Relaxed crystal structures

ZnIn2S4 (Fd-3m), relaxed in PBE:
{"group": "Fd-3m", "origin": 2, "cell": {"a": 10.743}, "sites": [["Zn", "8a", 0.125, 0.125, 0.125], ["In", "16d", 0.5, 0.5, 0.5], ["S", "32e", 0.2543, 0.2543, 0.2543]]}

BeIn2S4 (Fd-3m), relaxed in PBE:
{"group": "Fd-3m", "origin": 2, "cell": {"a": 10.425}, "sites": [["Be", "8a", 0.125, 0.125, 0.125], ["In", "16d", 0.5, 0.5, 0.5], ["S", "32e", 0.2475, 0.2475, 0.2475]]}

NaInS2 (Fd-3m), relaxed in PBE:
{"group": "Fd-3m", "origin": 2, "cell": {"a": 11.096}, "sites": [["Na", "16c", 0, 0, 0], ["In", "16d", 0.5, 0.5, 0.5], ["S", "32e", 0.2588, 0.2588, 0.2588]]}

In2S3 (R-3c), relaxed in PBE:
{"group": "R-3c", "cell": {"a": 6.663, "c": 17.885}, "sites": [["In", "12c", 0, 0, 0.3551], ["S", "18e", 0.2979, 0, 0.25]]}

NaInS2 (I41/amd), relaxed in PBE:
{"group": "I4_1/amd", "origin": 1, "cell": {"a": 5.601, "c": 11.076}, "sites": [["In", "4a", 0, 0, 0], ["Na", "4b", 0, 0, 0.5], ["S", "8e", 0, 0, 0.2268]]}

Na3AgIn4S8 (R-3m), relaxed in PBE:
{"group": "R-3m", "cell": {"a": 7.795, "c": 19.201}, "sites": [["Ag", "3a", 0, 0, 0], ["Na", "9d", 0.5, 0, 0.5], ["In", "3b", 0, 0, 0.5], ["In", "9e", 0.5, 0, 0], ["S", "6c", 0, 0, 0.2581], ["S", "18h", 0.1755, 0.8245, 0.0788]]}

MgIn2S4 (Imma), relaxed in PBE:
{"group": "Imma", "cell": {"a": 7.58, "b": 7.656, "c": 10.5}, "sites": [["Mg", "4a", 0, 0, 0], ["In", "4b", 0, 0, 0.5], ["In", "4d", 0.25, 0.25, 0.75], ["S", "8h", 0, 0.988, 0.2537], ["S", "8i", 0.2436, 0.25, 0.0016]]}
